Relaxed structures: F-43m ZnTe(110) on P63/mmc MoSe2(0001)

4 cells of ZnTe(110) on 11 of MoSe2(0001), with [1-10] along [5-4-10]; the film is strained by +3.1% and −3.3% in the plane and +0.6% along its normal. The learned potential PET-MAD placed the film on the substrate, for up to three pairs of terminations. DFT then relaxed up to 6 Å on each side of the interface, with the rest of the substrate held and the rest of the film rigid, and the same atoms of each slab alone.

The strained slab of F-43m ZnTe(110) alone (36 Te and 36 Zn atoms), relaxed in r2SCAN+rVV10:
72
Lattice="-1.655 8.5995 0 -11.5849 -2.8665 0 0 0 30.72" pbc="T T F"
Te -6.55 -0.963 6.521
Te -0.757 0.468 6.521
Te -7.379 3.337 6.519
Te -1.585 4.77 6.519
Zn -11.599 -0.02 7.239
Zn -5.806 1.414 7.239
Zn -12.424 4.28 7.239
Zn -6.633 5.714 7.239
Zn -7.815 -1.323 8.798
Zn -2.022 0.11 8.799
Zn -8.642 2.977 8.798
Zn -2.849 4.41 8.799
Te -9.693 0.515 8.904
Te -3.9 1.948 8.905
Te -10.519 4.815 8.905
Te -4.728 6.247 8.905
Te -6.399 -0.927 11.018
Te -0.606 0.506 11.019
Te -7.227 3.373 11.018
Te -1.434 4.806 11.018
Zn -11.153 0.094 11.061
Zn -5.36 1.527 11.062
Zn -11.979 4.394 11.062
Zn -6.187 5.827 11.062
Zn -7.827 -1.334 13.197
Zn -2.035 0.099 13.197
Te -9.692 0.508 13.196
Te -3.899 1.941 13.196
Zn -8.655 2.965 13.197
Zn -2.862 4.399 13.197
Te -10.519 4.808 13.196
Te -4.727 6.241 13.196
Te -6.382 -0.925 15.361
Zn -11.137 0.099 15.362
Te -0.59 0.508 15.361
Zn -5.345 1.532 15.362
Te -7.209 3.374 15.361
Zn -11.965 4.399 15.362
Te -1.417 4.808 15.361
Zn -6.172 5.832 15.362
Zn -7.827 -1.334 17.526
Zn -2.035 0.099 17.526
Te -9.692 0.508 17.526
Te -3.899 1.941 17.526
Zn -8.655 2.965 17.526
Zn -2.862 4.399 17.526
Te -10.519 4.808 17.526
Te -4.727 6.241 17.526
Te -6.396 -0.925 19.703
Zn -11.148 0.096 19.66
Te -0.604 0.509 19.703
Zn -5.356 1.53 19.66
Te -7.224 3.375 19.703
Zn -11.976 4.396 19.66
Te -1.431 4.809 19.703
Zn -6.183 5.829 19.66
Te -9.687 0.516 21.817
Te -3.895 1.949 21.817
Te -10.515 4.815 21.817
Te -4.722 6.249 21.817
Zn -7.81 -1.322 21.924
Zn -2.018 0.111 21.924
Zn -8.638 2.978 21.924
Zn -2.845 4.411 21.924
Zn -11.591 -0.018 23.482
Zn -5.799 1.416 23.482
Zn -12.419 4.282 23.482
Zn -6.626 5.715 23.482
Te -6.546 -0.962 24.201
Te -0.754 0.471 24.201
Te -7.374 3.337 24.201
Te -1.581 4.771 24.201
